Relaxed structures: P63/mmc Re(10-11) on Pnma Sr2Sn(100)

4 cells of Re(10-11) on 1 of Sr2Sn(100), with [1-210] along [010]; the film is strained by −0.1% and −2.8% in the plane and +1.1% along its normal. The learned potential PET-MAD placed the film on the substrate, for up to three pairs of terminations. DFT then relaxed up to 6 Å on each side of the interface, with the rest of the substrate held and the rest of the film rigid, and the same atoms of each slab alone.

The interface (Re48Sn12Sr24), relaxed in r2SCAN+rVV10:
84
Lattice="5.3505 0 0 0 10.0776 0 0 0 50.4" pbc="T T F"
Sr 1.34 8.2 7.181
Sr 1.336 4.123 7.662
Sn 4.017 6.237 8.448
Sn 1.341 1.127 8.899
Sr 4.016 9.497 9.616
Sr 4.018 3.242 10.589
Sr 1.345 6.861 11.043
Sr 1.338 0.743 12.208
Sn 1.338 3.962 13.005
Sn 4.013 9 12.986
Sr 4.013 5.782 13.783
Sr 4.013 1.824 14.914
Sr 1.338 8.253 15.271
Sr 1.338 4.296 16.402
Sn 1.338 1.077 17.199
Sn 4.013 6.116 17.18
Sr 4.013 9.335 17.977
Sr 4.013 3.214 19.108
Sr 1.338 6.863 19.465
Sr 1.338 0.743 20.596
Sn 1.338 3.962 21.393
Sn 4.013 9 21.374
Sr 4.013 5.782 22.172
Sr 4.013 1.824 23.302
Sr 1.338 8.253 23.66
Sr 1.338 4.296 24.79
Sn 1.338 1.077 25.587
Sn 4.013 6.116 25.568
Sr 4.026 9.331 26.607
Sr 3.965 3.074 27.135
Sr 1.402 6.759 27.854
Sr 1.339 0.395 29.355
Sn 1.462 3.841 29.886
Sr 4.111 5.731 29.911
Sn 3.988 8.803 30.119
Sr 4.12 2.05 30.329
Re 0.38 4.899 32.433
Re 2.552 9.915 32.435
Re 5.185 9.862 32.507
Re 1.789 2.255 32.58
Re 3.015 4.625 32.602
Re 3.427 7.406 32.672
Re 0.819 7.485 32.726
Re 4.58 2.587 32.989
Re 3.377 0.952 34.631
Re 1.951 6.05 34.578
Re 4.617 5.983 34.616
Re 0.714 0.983 34.655
Re 0.645 3.71 34.843
Re 2.031 8.7 34.846
Re 4.705 8.681 34.82
Re 3.277 3.668 34.964
Re 2.005 2.096 36.749
Re 4.698 2.134 36.721
Re 0.666 7.163 36.697
Re 3.332 7.173 36.709
Re 4.675 4.825 37.037
Re 0.678 9.838 37.021
Re 3.361 9.854 37.008
Re 1.996 4.837 37.051
Re 0.669 3.27 38.832
Re 3.345 3.27 38.832
Re 2.007 8.308 38.832
Re 4.682 8.308 38.832
Re 2.009 0.926 39.18
Re 4.684 0.926 39.18
Re 0.671 5.965 39.18
Re 3.346 5.965 39.18
Re 2.008 4.37 41.013
Re 4.684 4.37 41.013
Re 0.671 9.409 41.013
Re 3.346 9.409 41.013
Re 0.671 2.05 41.293
Re 3.346 2.05 41.293
Re 2.008 7.089 41.293
Re 4.684 7.089 41.293
Re 2.015 0.482 43.06
Re 4.69 0.482 43.06
Re 0.677 5.521 43.06
Re 3.352 5.521 43.06
Re 2.009 3.155 43.335
Re 4.684 3.155 43.335
Re 0.671 8.193 43.335
Re 3.346 8.193 43.335

The strained slab of P63/mmc Re(10-11) alone (Re48), relaxed in r2SCAN+rVV10:
48
Lattice="5.3505 0 0 0 10.0776 0 0 0 24" pbc="T T F"
Re 0.353 4.541 6.586
Re 3.028 4.535 6.588
Re 2.312 9.579 6.586
Re 4.986 9.573 6.588
Re 1.844 2.11 6.834
Re 4.522 2.112 6.835
Re 3.498 7.15 6.835
Re 0.825 7.15 6.834
Re 0.709 0.583 8.696
Re 3.384 0.582 8.696
Re 1.96 5.622 8.697
Re 4.635 5.621 8.697
Re 0.616 3.312 8.915
Re 3.292 3.312 8.915
Re 2.052 8.352 8.914
Re 4.727 8.351 8.915
Re 2.021 1.739 10.787
Re 4.696 1.74 10.787
Re 0.647 6.778 10.787
Re 3.322 6.779 10.787
Re 1.99 4.432 11.087
Re 4.665 4.433 11.087
Re 0.678 9.471 11.087
Re 3.354 9.471 11.086
Re 0.664 2.888 12.895
Re 3.34 2.888 12.895
Re 2.002 7.927 12.895
Re 4.677 7.927 12.895
Re 2.003 0.545 13.242
Re 4.679 0.545 13.242
Re 0.666 5.584 13.242
Re 3.341 5.584 13.242
Re 2.003 3.989 15.076
Re 4.678 3.989 15.076
Re 0.666 9.028 15.076
Re 3.341 9.028 15.076
Re 0.666 1.668 15.356
Re 3.341 1.668 15.356
Re 2.003 6.707 15.356
Re 4.679 6.707 15.356
Re 2.01 0.101 17.122
Re 4.685 0.101 17.122
Re 0.672 5.14 17.122
Re 3.347 5.14 17.122
Re 2.003 2.773 17.398
Re 4.679 2.773 17.398
Re 0.666 7.812 17.398
Re 3.341 7.812 17.398
